Relaxed structures: GaAs0.375P0.625/GaAs0.75P0.25 on GaP(001)

Each layer is strained to the substrate's lattice, and an alloy is one quasirandom cell.

A superlattice of the two layers (As29Ga48P19), relaxed in r2SCAN:
96
Lattice="7.6863 0 0 0 7.6863 0 0 0 33.9708" pbc="T T T"
Ga 7.643 3.845 0.714
Ga 3.89 3.897 0.691
Ga 3.9 7.63 0.674
Ga 7.631 7.684 0.696
As 1.926 3.861 2.103
P 5.763 3.86 2.106
As 1.925 7.668 2.081
P 5.763 7.669 2.103
Ga 5.756 1.921 3.442
Ga 1.933 1.916 3.513
Ga 5.804 5.765 3.494
Ga 1.88 5.769 3.566
As 3.861 1.92 4.942
As 7.671 1.92 4.92
As 3.858 5.766 4.942
P 7.669 5.766 4.926
Ga 7.679 3.891 6.332
Ga 7.679 7.639 6.334
Ga 3.848 3.845 6.392
Ga 3.849 7.684 6.394
P 1.903 3.857 7.718
P 5.781 3.857 7.718
P 1.903 7.672 7.718
P 5.782 7.672 7.718
Ga 5.812 1.921 9.043
Ga 1.869 1.921 9.059
Ga 1.918 5.765 9.105
Ga 5.768 5.766 9.089
As 3.851 1.92 10.457
P 7.672 1.92 10.454
P 3.855 5.767 10.454
P 7.674 5.767 10.455
Ga 7.643 3.845 11.804
Ga 7.648 7.685 11.812
Ga 3.886 3.894 11.856
Ga 3.882 7.636 11.864
As 1.903 3.86 13.234
P 5.784 3.858 13.23
P 5.783 7.671 13.234
As 1.903 7.67 13.258
Ga 5.772 1.923 14.57
Ga 5.82 5.764 14.62
Ga 1.916 1.934 14.667
Ga 1.86 5.752 14.719
As 3.871 1.934 16.063
As 7.659 1.933 16.086
As 3.867 5.753 16.058
P 7.656 5.754 16.087
Ga 3.894 3.848 17.533
Ga 7.634 3.892 17.519
Ga 7.676 7.637 17.475
Ga 3.852 7.684 17.488
As 1.922 3.861 18.933
P 5.764 3.863 18.937
As 1.922 7.668 18.932
As 5.764 7.67 18.935
Ga 5.772 1.966 20.307
Ga 1.914 1.922 20.364
Ga 5.723 5.724 20.364
Ga 1.969 5.763 20.421
As 3.865 1.927 21.78
As 7.665 1.928 21.795
P 3.868 5.758 21.8
As 7.668 5.759 21.798
Ga 7.637 -0.001 23.242
Ga 3.889 3.88 23.205
Ga 3.895 7.647 23.197
Ga 7.643 3.844 23.25
As 1.933 3.849 24.628
P 5.756 3.848 24.628
As 1.933 7.681 24.63
P 5.755 7.681 24.629
Ga 5.758 1.921 25.986
Ga 5.764 5.764 25.992
Ga 1.93 1.93 26.076
Ga 1.922 5.757 26.084
As 3.87 1.931 27.49
As 7.662 1.931 27.491
As 3.869 5.755 27.489
As 7.66 5.755 27.49
Ga 3.852 0 28.919
Ga 7.679 7.68 28.931
Ga 3.893 3.843 28.959
Ga 7.636 3.849 28.971
As 1.93 3.85 30.375
P 5.756 3.851 30.374
As 1.931 7.678 30.376
As 5.757 7.679 30.376
Ga 1.93 1.923 31.819
Ga 5.756 1.966 31.758
Ga 5.723 5.721 31.791
Ga 1.971 5.762 31.852
As 7.662 1.93 33.229
P 3.871 5.755 33.23
As 7.666 5.756 33.225
As 3.867 1.929 33.252
